Relaxed crystal structures

ZnAl2SnP4 (I-4), relaxed in SCAN:
{"group": "I-4", "cell": {"a": 5.548, "c": 11.1}, "sites": [["Al", "2a", 0, 0, 0], ["Sn", "2b", 0, 0, 0.5], ["Al", "2c", 0, 0.5, 0.25], ["Zn", "2d", 0, 0.5, 0.75], ["P", "8g", 0.2379, 0.2388, 0.1309]]}

BeGa2SnP4 (I-4), relaxed in r2SCAN:
{"group": "I-4", "cell": {"a": 5.441, "c": 10.862}, "sites": [["Ga", "2a", 0, 0, 0], ["Sn", "2b", 0, 0, 0.5], ["Ga", "2c", 0, 0.5, 0.25], ["Be", "2d", 0, 0.5, 0.75], ["P", "8g", 0.2518, 0.2247, 0.1363]]}

BeGa2SnAs4 (Pmn21), relaxed in r2SCAN:
{"group": "Pmn2_1", "cell": {"a": 7.94, "b": 6.893, "c": 6.569}, "sites": [["Ga", "4b", 0.2508, 0.3334, 0], ["Sn", "2a", 0, 0.8361, 0.0011], ["Be", "2a", 0, 0.1688, 0.5001], ["As", "2a", 0, 0.8548, 0.3997], ["As", "2a", 0, 0.1851, 0.8469], ["As", "4b", 0.2244, 0.3323, 0.3746]]}

Be4Ga8Sn4As16H (P2), relaxed in r2SCAN:
{"group": "P2", "cell": {"a": 8.007, "b": 11.216, "c": 8.095, "beta": 90.07}, "sites": [["Be", "1a", 0, 0, 0], ["Be", "1b", 0, 0.4997, 0.5], ["Be", "1c", 0.5, 0.5016, 0], ["Be", "1d", 0.5, 0.0018, 0.5], ["Ga", "1a", 0, 0.5006, 0], ["Ga", "1b", 0, 0.0032, 0.5], ["Ga", "1c", 0.5, 0.999, 0], ["Ga", "1d", 0.5, 0.4987, 0.5], ["Ga", "2e", 0.2502, 0.2506, 0.7501], ["Ga", "2e", 0.2525, 0.7493, 0.2507], ["Sn", "2e", 0.2498, 0.2498, 0.2493], ["Sn", "2e", 0.2509, 0.7499, 0.7482], ["As", "2e", 0.0119, 0.3876, 0.737], ["As", "2e", 0.0134, 0.8869, 0.2414], ["As", "2e", 0.2363, 0.1126, 0.9875], ["As", "2e", 0.2362, 0.6132, 0.4877], ["As", "2e", 0.2636, 0.6149, 0.0113], ["As", "2e", 0.265, 0.1159, 0.5118], ["As", "2e", 0.4882, 0.8882, 0.2646], ["As", "2e", 0.4885, 0.3877, 0.7653], ["H", "1a", 0, 0.8652, 0]]}
